Relaxed structures from a DFT study of N2O adsorbed on AlN(0001), with NH2 on three in four of the top Al atoms and NH3 on the rest

They can include metastable forms and reference structures, such as a clean host or a free molecule. Learned potentials proposed many of the starting structures, and made any amorphous part.

A slab (Al48H36N62O), relaxed in r2SCAN+rVV10 with the first 57 atoms held:
147
Lattice="10.7517 0 0 -5.3759 9.3113 0 0 0 29" pbc="T T F"
H 1.787 0.009 5
H -0.886 1.552 5
H 1.786 3.095 5
H 7.163 3.113 5
H 4.49 4.656 5
H 1.787 6.216 5
H 7.163 6.199 5
H -0.885 7.759 5
H 1.787 9.303 5
N 7.169 0.002 6.022
N 4.48 1.552 6.023
N 9.854 1.552 6.022
N 1.793 3.106 6.022
N 7.169 3.103 6.022
N -0.896 4.656 6.023
N 4.478 4.656 6.022
N -3.583 6.209 6.023
N 1.793 6.206 6.022
N -0.897 7.76 6.023
N 4.48 7.759 6.023
N -3.583 9.31 6.023
Al 3.621 0.063 6.587
Al 0.896 1.552 6.617
Al 6.199 1.552 6.587
Al 3.62 3.041 6.587
Al -1.755 3.167 6.587
Al 0.823 4.656 6.587
Al 6.272 4.656 6.617
Al -1.755 6.144 6.587
Al 3.62 6.271 6.587
Al 0.896 7.76 6.617
Al 6.199 7.759 6.587
Al 3.621 9.248 6.587
N 3.584 0 8.482
N 8.96 0 8.482
N 0.896 1.552 8.482
N 6.272 1.552 8.482
N -1.792 3.104 8.482
N 3.584 3.104 8.482
N 0.896 4.656 8.482
N 6.272 4.656 8.482
N -1.792 6.207 8.482
N 3.584 6.207 8.482
N -4.48 7.759 8.482
N 0.896 7.759 8.482
Al 1.792 0 9.07
Al 7.168 0 9.07
Al -0.896 1.552 9.07
Al 4.48 1.552 9.07
Al 1.792 3.104 9.07
Al 7.168 3.104 9.07
Al -0.896 4.656 9.07
Al 4.48 4.656 9.07
Al -3.584 6.207 9.07
Al 1.792 6.207 9.07
Al -0.896 7.759 9.07
Al 4.48 7.759 9.07
N 1.791 0.007 10.946
N 7.162 6.203 10.945
N -0.889 7.757 10.945
N -0.892 1.549 10.952
N 4.48 1.554 10.958
N 1.787 3.103 10.951
N 7.169 3.108 10.951
N -0.895 4.654 10.958
N 4.483 4.651 10.951
N 1.794 6.213 10.951
N 4.478 7.759 10.958
N 1.788 9.31 10.952
Al 8.954 0.003 11.567
Al 0.895 1.554 11.583
Al 6.278 1.556 11.567
Al 3.575 3.107 11.567
Al 8.96 3.096 11.566
Al 0.903 4.661 11.566
Al 6.271 4.654 11.582
Al -1.798 6.212 11.552
Al 3.586 6.199 11.566
Al -4.473 7.763 11.553
Al 0.898 7.759 11.581
Al -1.792 9.304 11.553
N -1.805 6.212 13.427
N -4.47 7.769 13.427
N -1.789 9.298 13.429
N 0.896 1.554 13.462
N 6.275 1.564 13.452
N -1.783 3.095 13.45
N 3.563 3.099 13.452
N 0.902 4.675 13.45
N 6.271 4.654 13.46
N 3.599 6.193 13.45
N 0.898 7.759 13.46
N 3.572 9.308 13.452
Al 4.474 1.545 13.97
Al -0.9 4.664 13.965
Al 4.49 7.758 13.97
Al 1.801 0.004 14.065
Al 7.154 0.004 14.089
Al 9.858 1.538 14.089
Al 1.767 3.112 14.086
Al 7.179 3.113 14.088
Al 4.486 4.631 14.085
Al 1.811 6.225 14.082
Al 7.158 6.214 14.063
Al -0.896 7.748 14.061
N 1.878 0.106 15.926
N 7.001 0.055 15.934
N 9.89 1.387 15.933
N 4.421 1.472 15.901
N 1.574 3.172 15.928
N 7.302 3.22 15.933
N 4.532 4.437 15.927
N -0.946 4.758 15.897
N 7.025 6.229 15.919
N 1.954 6.365 15.921
N -0.849 7.636 15.925
N 4.583 7.752 15.9
H -0.877 5.769 16.149
H 1.027 0.572 16.239
H 5.208 0.89 16.214
H 3.515 1.032 16.175
H -1.847 4.368 16.203
H 7.059 5.265 16.245
H 5.416 7.184 16.17
H -0.026 8.156 16.23
H 4.699 8.724 16.214
H 4.516 2.425 16.265
H -0.168 4.206 16.27
H 3.711 7.362 16.268
H 7.177 0.921 16.422
H 9.06 1.098 16.429
H 7.964 2.635 16.42
H 1.778 4.044 16.398
H 3.672 4.191 16.396
H 2.602 5.756 16.401
H -2.973 6.68 16.423
H -1.62 8.105 16.387
H -3.515 8.531 16.415
H -0.354 2.082 16.464
H 1.883 2.405 16.51
H 6.448 3.312 16.467
H 5.047 5.091 16.503
H 1.14 6.494 16.506
H 1.979 8.582 16.466
N -0.882 6.367 18.845
O -2.035 6.61 18.813
N 0.218 6.13 18.874

A slab (Al48H36N62O), relaxed in r2SCAN+rVV10 with the first 57 atoms held:
147
Lattice="10.7517 0 0 -5.3759 9.3113 0 0 0 29" pbc="T T F"
H 1.787 0.009 5
H -0.886 1.552 5
H 1.786 3.095 5
H 7.163 3.113 5
H 4.49 4.656 5
H 1.787 6.216 5
H 7.163 6.199 5
H -0.885 7.759 5
H 1.787 9.303 5
N 7.169 0.002 6.022
N 4.48 1.552 6.023
N 9.854 1.552 6.022
N 1.793 3.106 6.022
N 7.169 3.103 6.022
N -0.896 4.656 6.023
N 4.478 4.656 6.022
N -3.583 6.209 6.023
N 1.793 6.206 6.022
N -0.897 7.76 6.023
N 4.48 7.759 6.023
N -3.583 9.31 6.023
Al 3.621 0.063 6.587
Al 0.896 1.552 6.617
Al 6.199 1.552 6.587
Al 3.62 3.041 6.587
Al -1.755 3.167 6.587
Al 0.823 4.656 6.587
Al 6.272 4.656 6.617
Al -1.755 6.144 6.587
Al 3.62 6.271 6.587
Al 0.896 7.76 6.617
Al 6.199 7.759 6.587
Al 3.621 9.248 6.587
N 3.584 0 8.482
N 8.96 0 8.482
N 0.896 1.552 8.482
N 6.272 1.552 8.482
N -1.792 3.104 8.482
N 3.584 3.104 8.482
N 0.896 4.656 8.482
N 6.272 4.656 8.482
N -1.792 6.207 8.482
N 3.584 6.207 8.482
N -4.48 7.759 8.482
N 0.896 7.759 8.482
Al 1.792 0 9.07
Al 7.168 0 9.07
Al -0.896 1.552 9.07
Al 4.48 1.552 9.07
Al 1.792 3.104 9.07
Al 7.168 3.104 9.07
Al -0.896 4.656 9.07
Al 4.48 4.656 9.07
Al -3.584 6.207 9.07
Al 1.792 6.207 9.07
Al -0.896 7.759 9.07
Al 4.48 7.759 9.07
N 1.791 0.007 10.946
N 7.162 6.203 10.945
N -0.889 7.757 10.945
N -0.892 1.549 10.952
N 4.48 1.554 10.958
N 1.787 3.103 10.951
N 7.169 3.108 10.951
N -0.895 4.654 10.958
N 4.483 4.651 10.951
N 1.794 6.212 10.951
N 4.478 7.759 10.958
N 1.788 9.31 10.951
Al 8.954 0.003 11.567
Al 0.895 1.554 11.583
Al 6.278 1.556 11.567
Al 3.575 3.107 11.567
Al 8.96 3.096 11.566
Al 0.903 4.661 11.566
Al 6.271 4.654 11.582
Al -1.798 6.212 11.552
Al 3.586 6.199 11.566
Al -4.473 7.763 11.553
Al 0.898 7.759 11.581
Al -1.792 9.304 11.553
N -1.783 3.095 13.45
N -1.805 6.212 13.427
N -4.47 7.769 13.427
N -1.789 9.298 13.429
N 0.896 1.554 13.462
N 6.275 1.564 13.452
N 3.564 3.099 13.452
N 0.902 4.675 13.45
N 6.271 4.654 13.46
N 3.599 6.193 13.451
N 0.898 7.759 13.46
N 3.572 9.308 13.452
Al 4.474 1.545 13.97
Al -0.9 4.663 13.965
Al 4.49 7.758 13.97
Al 1.801 0.004 14.064
Al 7.154 0.004 14.089
Al 9.858 1.538 14.089
Al 1.767 3.111 14.086
Al 7.179 3.113 14.088
Al 4.486 4.631 14.085
Al 1.811 6.225 14.083
Al 7.159 6.214 14.063
Al -0.896 7.748 14.06
N 1.877 0.106 15.925
N 7 0.055 15.934
N 9.889 1.387 15.933
N 4.42 1.472 15.901
N 1.574 3.172 15.928
N 7.301 3.219 15.933
N 4.532 4.437 15.927
N -0.947 4.757 15.896
N 7.025 6.228 15.919
N 1.954 6.364 15.922
N -0.85 7.637 15.925
N 4.583 7.752 15.901
H -0.878 5.767 16.149
H 1.027 0.573 16.239
H 5.208 0.89 16.214
H 3.515 1.032 16.175
H -1.848 4.367 16.202
H 7.058 5.263 16.244
H 5.415 7.183 16.17
H -0.026 8.155 16.229
H 4.699 8.723 16.214
H 4.516 2.425 16.265
H -0.17 4.205 16.271
H 3.71 7.362 16.269
H 7.177 0.92 16.422
H 9.059 1.098 16.429
H 7.963 2.634 16.42
H 1.775 4.044 16.398
H 3.67 4.19 16.394
H 2.601 5.755 16.401
H -2.974 6.679 16.424
H -1.62 8.108 16.386
H -3.515 8.531 16.416
H -0.355 2.082 16.464
H 1.882 2.405 16.511
H 6.447 3.311 16.467
H 5.044 5.091 16.504
H 1.139 6.492 16.506
H 1.979 8.581 16.465
O -2.039 6.718 18.831
N 0.191 6.138 18.876
N -0.898 6.423 18.854

A slab (Al48H36N62O), relaxed in r2SCAN+rVV10 with the first 57 atoms held:
147
Lattice="10.7517 0 0 -5.3759 9.3113 0 0 0 29" pbc="T T F"
H 1.787 0.009 5
H -0.886 1.552 5
H 1.786 3.095 5
H 7.163 3.113 5
H 4.49 4.656 5
H 1.787 6.216 5
H 7.163 6.199 5
H -0.885 7.759 5
H 1.787 9.303 5
N 7.169 0.002 6.022
N 4.48 1.552 6.023
N 9.854 1.552 6.022
N 1.793 3.106 6.022
N 7.169 3.103 6.022
N -0.896 4.656 6.023
N 4.478 4.656 6.022
N -3.583 6.209 6.023
N 1.793 6.206 6.022
N -0.897 7.76 6.023
N 4.48 7.759 6.023
N -3.583 9.31 6.023
Al 3.621 0.063 6.587
Al 0.896 1.552 6.617
Al 6.199 1.552 6.587
Al 3.62 3.041 6.587
Al -1.755 3.167 6.587
Al 0.823 4.656 6.587
Al 6.272 4.656 6.617
Al -1.755 6.144 6.587
Al 3.62 6.271 6.587
Al 0.896 7.76 6.617
Al 6.199 7.759 6.587
Al 3.621 9.248 6.587
N 3.584 0 8.482
N 8.96 0 8.482
N 0.896 1.552 8.482
N 6.272 1.552 8.482
N -1.792 3.104 8.482
N 3.584 3.104 8.482
N 0.896 4.656 8.482
N 6.272 4.656 8.482
N -1.792 6.207 8.482
N 3.584 6.207 8.482
N -4.48 7.759 8.482
N 0.896 7.759 8.482
Al 1.792 0 9.07
Al 7.168 0 9.07
Al -0.896 1.552 9.07
Al 4.48 1.552 9.07
Al 1.792 3.104 9.07
Al 7.168 3.104 9.07
Al -0.896 4.656 9.07
Al 4.48 4.656 9.07
Al -3.584 6.207 9.07
Al 1.792 6.207 9.07
Al -0.896 7.759 9.07
Al 4.48 7.759 9.07
N 1.791 0.007 10.945
N 7.162 6.203 10.946
N -0.889 7.756 10.945
N -0.893 1.549 10.952
N 4.48 1.554 10.958
N 1.786 3.103 10.951
N 7.169 3.108 10.952
N -0.895 4.654 10.958
N 4.483 4.651 10.951
N 1.794 6.213 10.951
N 4.478 7.759 10.958
N 1.788 9.31 10.951
Al 8.954 0.003 11.567
Al 0.895 1.554 11.581
Al 6.278 1.556 11.566
Al 3.576 3.107 11.566
Al 8.96 3.097 11.567
Al 0.902 4.662 11.566
Al 6.271 4.654 11.583
Al -1.798 6.211 11.553
Al 3.585 6.198 11.567
Al -4.474 7.762 11.553
Al 0.898 7.759 11.582
Al -1.792 9.304 11.552
N -1.805 6.211 13.428
N -4.47 7.768 13.428
N -1.789 9.298 13.427
N 0.895 1.554 13.459
N 6.275 1.564 13.45
N -1.783 3.095 13.452
N 3.564 3.099 13.451
N 0.901 4.676 13.451
N 6.27 4.654 13.462
N 3.598 6.192 13.452
N 0.898 7.759 13.461
N 3.572 9.308 13.452
Al 4.474 1.545 13.966
Al -0.9 4.664 13.971
Al 4.489 7.757 13.97
Al 1.802 0.005 14.059
Al 7.154 0.004 14.088
Al 9.859 1.538 14.089
Al 1.767 3.111 14.083
Al 7.178 3.113 14.089
Al 4.485 4.63 14.087
Al 1.81 6.225 14.086
Al 7.159 6.213 14.065
Al -0.897 7.748 14.063
N 1.873 0.099 15.923
N 7.001 0.058 15.933
N 9.892 1.379 15.934
N 4.416 1.457 15.897
N 1.576 3.164 15.922
N 7.294 3.215 15.933
N 4.529 4.433 15.928
N -0.941 4.748 15.901
N 7.032 6.228 15.926
N 1.955 6.362 15.928
N -0.843 7.626 15.92
N 4.578 7.747 15.901
H 1.012 0.554 16.227
H 5.205 0.871 16.203
H 3.508 1.01 16.152
H -1.84 4.363 16.214
H 7.053 5.258 16.239
H -0.865 5.753 16.171
H 5.411 7.183 16.175
H -0.025 8.138 16.244
H 4.688 8.72 16.215
H 4.506 2.405 16.273
H -0.167 4.188 16.269
H 3.705 7.354 16.264
H 7.176 0.923 16.42
H 9.054 1.1 16.422
H 7.959 2.641 16.429
H 1.779 4.03 16.401
H 3.674 4.171 16.398
H 2.599 5.739 16.395
H -2.945 6.657 16.418
H -1.612 8.05 16.424
H -3.527 8.506 16.381
H -0.356 2.078 16.465
H 1.873 2.395 16.507
H 6.438 3.307 16.464
H 5.04 5.083 16.511
H 1.132 6.479 16.503
H 1.973 8.583 16.466
O -2.252 8.753 18.844
N 2.855 0.589 18.863
N 2.603 1.686 18.883

A slab (Al48H36N62O), relaxed in r2SCAN+rVV10 with the first 57 atoms held:
147
Lattice="10.7517 0 0 -5.3759 9.3113 0 0 0 29" pbc="T T F"
H 1.787 0.009 5
H -0.886 1.552 5
H 1.786 3.095 5
H 7.163 3.113 5
H 4.49 4.656 5
H 1.787 6.216 5
H 7.163 6.199 5
H -0.885 7.759 5
H 1.787 9.303 5
N 7.169 0.002 6.022
N 4.48 1.552 6.023
N 9.854 1.552 6.022
N 1.793 3.106 6.022
N 7.169 3.103 6.022
N -0.896 4.656 6.023
N 4.478 4.656 6.022
N -3.583 6.209 6.023
N 1.793 6.206 6.022
N -0.897 7.76 6.023
N 4.48 7.759 6.023
N -3.583 9.31 6.023
Al 3.621 0.063 6.587
Al 0.896 1.552 6.617
Al 6.199 1.552 6.587
Al 3.62 3.041 6.587
Al -1.755 3.167 6.587
Al 0.823 4.656 6.587
Al 6.272 4.656 6.617
Al -1.755 6.144 6.587
Al 3.62 6.271 6.587
Al 0.896 7.76 6.617
Al 6.199 7.759 6.587
Al 3.621 9.248 6.587
N 3.584 0 8.482
N 8.96 0 8.482
N 0.896 1.552 8.482
N 6.272 1.552 8.482
N -1.792 3.104 8.482
N 3.584 3.104 8.482
N 0.896 4.656 8.482
N 6.272 4.656 8.482
N -1.792 6.207 8.482
N 3.584 6.207 8.482
N -4.48 7.759 8.482
N 0.896 7.759 8.482
Al 1.792 0 9.07
Al 7.168 0 9.07
Al -0.896 1.552 9.07
Al 4.48 1.552 9.07
Al 1.792 3.104 9.07
Al 7.168 3.104 9.07
Al -0.896 4.656 9.07
Al 4.48 4.656 9.07
Al -3.584 6.207 9.07
Al 1.792 6.207 9.07
Al -0.896 7.759 9.07
Al 4.48 7.759 9.07
N 1.791 0.007 10.946
N 7.162 6.203 10.945
N -0.889 7.757 10.945
N -0.892 1.548 10.952
N 4.48 1.554 10.958
N 1.787 3.103 10.951
N 7.169 3.108 10.951
N -0.895 4.654 10.958
N 4.483 4.651 10.951
N 1.794 6.212 10.951
N 4.478 7.759 10.958
N 1.788 9.31 10.952
Al 8.954 0.003 11.567
Al 0.896 1.554 11.583
Al 6.278 1.556 11.567
Al 3.575 3.107 11.567
Al 8.96 3.096 11.566
Al 0.903 4.661 11.566
Al 6.271 4.654 11.582
Al -1.798 6.212 11.552
Al 3.586 6.199 11.567
Al -4.474 7.763 11.553
Al 0.898 7.759 11.582
Al -1.793 9.304 11.553
N -1.783 3.094 13.45
N -1.805 6.211 13.427
N -4.47 7.769 13.427
N -1.789 9.298 13.429
N 0.896 1.554 13.462
N 6.275 1.564 13.452
N 3.564 3.099 13.452
N 0.902 4.675 13.451
N 6.271 4.654 13.46
N 3.599 6.193 13.451
N 0.897 7.759 13.46
N 3.572 9.308 13.452
Al 4.474 1.544 13.97
Al -0.899 4.663 13.965
Al 4.489 7.758 13.971
Al 1.801 0.004 14.065
Al 7.154 0.004 14.089
Al 9.858 1.538 14.089
Al 1.767 3.111 14.087
Al 7.179 3.113 14.088
Al 4.486 4.631 14.086
Al 1.811 6.225 14.084
Al 7.158 6.213 14.062
Al -0.896 7.748 14.061
N 1.877 0.105 15.926
N 7.001 0.052 15.934
N 9.889 1.387 15.933
N 4.423 1.47 15.901
N 1.576 3.172 15.929
N 7.303 3.22 15.933
N 4.533 4.436 15.928
N -0.948 4.756 15.896
N 7.026 6.229 15.918
N 1.956 6.362 15.923
N -0.856 7.636 15.927
N 4.583 7.753 15.901
H -0.883 5.767 16.15
H 1.029 0.576 16.239
H 5.21 0.887 16.212
H 3.517 1.032 16.176
H -1.85 4.364 16.199
H 7.06 5.266 16.246
H 5.415 7.184 16.172
H -0.027 8.144 16.236
H 4.7 8.724 16.214
H 4.521 2.422 16.266
H -0.172 4.208 16.275
H 3.711 7.364 16.271
H 7.18 0.913 16.428
H 9.06 1.096 16.429
H 7.962 2.631 16.418
H 1.774 4.044 16.398
H 3.673 4.184 16.395
H 2.612 5.751 16.388
H -2.97 6.684 16.416
H -1.622 8.12 16.381
H -3.521 8.53 16.416
H -0.355 2.083 16.464
H 1.884 2.405 16.512
H 6.448 3.311 16.466
H 5.045 5.09 16.505
H 1.144 6.472 16.515
H 1.973 8.573 16.462
O 0.166 6.031 18.748
N -0.964 6.354 18.851
N -2.043 6.659 18.948
